Relaxed point defects in Zn2SnSiP4 (I-4)

Each is one defect in a periodic cell, named by the atoms that it adds and removes. Nearby atoms may have rearranged, and its site needn't be the most stable one. Unless it was free, the lattice is the bulk crystal's, which may come from another functional.

Ag in place of one Zn atom (AgP64Si16Sn16Zn31, charge -1), relaxed in r2SCAN:
128
Lattice="0 -11.0239 -10.8998 -11.0239 0 -10.8998 11.0239 0 -10.8998" pbc="T T T"
Ag -0.003 -8.268 -29.955
P 1.559 -9.679 -28.676
Sn 0.024 -11.021 -27.273
P -1.381 -9.532 -25.814
P 4.126 -9.522 -25.795
P 1.383 -7.007 -25.812
Zn -8.27 -11.019 -24.506
Zn -2.747 -11.023 -24.526
Zn 8.268 -11.021 -24.507
Si 0.001 -8.271 -24.543
Si 5.514 -8.279 -24.524
Zn -2.749 -5.516 -24.53
Zn 2.749 -5.517 -24.527
P -4.251 -9.653 -23.259
P 1.258 -9.652 -23.259
P -1.254 -6.893 -23.256
P 4.254 -6.887 -23.26
P 1.26 -4.138 -23.254
P 6.767 -9.645 -23.25
Zn -5.516 -11.015 -21.8
Sn -2.756 -8.271 -21.8
Sn 2.757 -8.27 -21.802
Sn 8.278 -8.294 -21.767
Zn 0.001 -5.515 -21.805
Zn 5.518 -5.524 -21.8
Sn 2.75 -2.756 -21.789
Zn -0.003 -0.01 -21.799
P 9.624 -9.831 -20.368
P -1.367 -4.255 -20.351
P 4.147 -4.26 -20.351
P -6.883 -9.77 -20.341
P -1.367 -9.77 -20.344
P 4.145 -9.767 -20.348
P -4.143 -6.773 -20.347
P 1.37 -6.771 -20.345
P 6.885 -6.768 -20.338
P 1.375 -1.257 -20.336
Zn -5.517 -8.272 -19.067
Zn 0.002 -8.271 -19.067
Zn 5.519 -8.268 -19.067
Si -2.756 -5.511 -19.078
Si 2.76 -5.513 -19.073
Zn -5.51 -2.76 -19.058
Zn -0.002 -2.752 -19.068
Si 8.251 -5.496 -19.045
Si 2.774 -0.017 -19.046
P 7.012 -9.654 -17.811
P -4.015 -9.645 -17.798
P 1.502 -9.646 -17.801
P -7.01 -6.888 -17.811
P -1.497 -6.896 -17.803
P 4.016 -6.898 -17.798
P 9.466 -6.859 -17.776
P -4.008 -4.131 -17.794
P 1.496 -4.133 -17.801
P 6.985 -4.101 -17.802
P -1.503 -1.381 -17.808
P 4.04 -1.415 -17.804
Zn -8.259 -8.273 -16.354
Zn 8.261 -8.267 -16.356
Sn -5.514 -5.519 -16.351
Sn 11.003 -5.52 -16.372
Sn 5.514 -11.02 -16.35
Zn -2.756 -8.27 -16.348
Zn 2.757 -8.269 -16.346
Sn -0.001 -5.514 -16.341
Sn 5.518 -5.508 -16.345
Zn -2.746 -2.753 -16.35
Zn 2.759 -2.758 -16.348
Zn 8.265 -2.759 -16.345
Sn 5.506 -0.009 -16.345
P -1.385 -9.524 -14.891
P 4.126 -9.527 -14.891
P -4.125 -7.012 -14.894
P 1.386 -7.014 -14.89
P 6.899 -7.018 -14.897
P -6.898 -4.015 -14.897
P -1.39 -4.018 -14.887
P 4.12 -4.02 -14.891
P 9.644 -4.012 -14.897
P -4.124 -1.499 -14.896
P 1.382 -1.505 -14.898
P 6.904 -1.495 -14.89
Si 0 -8.27 -13.608
Si 5.512 -8.261 -13.624
Zn -2.752 -5.524 -13.607
Zn 2.758 -5.519 -13.607
Si -5.511 -2.759 -13.623
Si 0.008 -2.757 -13.627
Si 5.513 -2.76 -13.628
Si 11.018 -2.76 -13.628
Zn 2.753 -0.004 -13.63
P 4.259 -6.896 -12.351
P 1.256 -4.137 -12.353
P 6.777 -4.145 -12.362
P -1.257 -1.378 -12.355
P 4.251 -1.374 -12.361
P 9.771 -1.38 -12.356
P 1.264 -9.646 -12.334
P -1.262 -6.896 -12.332
P -4.252 -4.141 -12.349
P -6.769 -1.377 -12.348
Sn 2.747 -8.244 -10.868
Zn 0.005 -5.505 -10.897
Zn 5.515 -5.513 -10.908
Sn -2.75 -2.76 -10.89
Sn 2.763 -2.761 -10.899
Sn 8.263 -2.754 -10.901
Zn 0.001 -0.002 -10.905
Zn 5.511 -0.004 -10.907
P 1.401 -6.71 -9.467
P -4.145 -1.256 -9.452
P -1.373 -4.258 -9.437
P 4.176 -4.233 -9.448
P 1.368 -1.261 -9.448
P 6.849 -1.285 -9.448
Si 2.774 -5.496 -8.206
Zn -5.511 -2.758 -8.175
Zn 0.003 -2.764 -8.166
Si -2.759 -0.004 -8.173
Si 2.76 -0.006 -8.177
Si 8.25 -0.023 -8.207
P 1.504 -4.136 -6.907
P -1.496 -1.385 -6.899
P 4.014 -1.387 -6.896
Zn 2.748 -2.762 -5.451
Sn 0.001 -0.003 -5.442
P 1.391 -1.497 -3.989
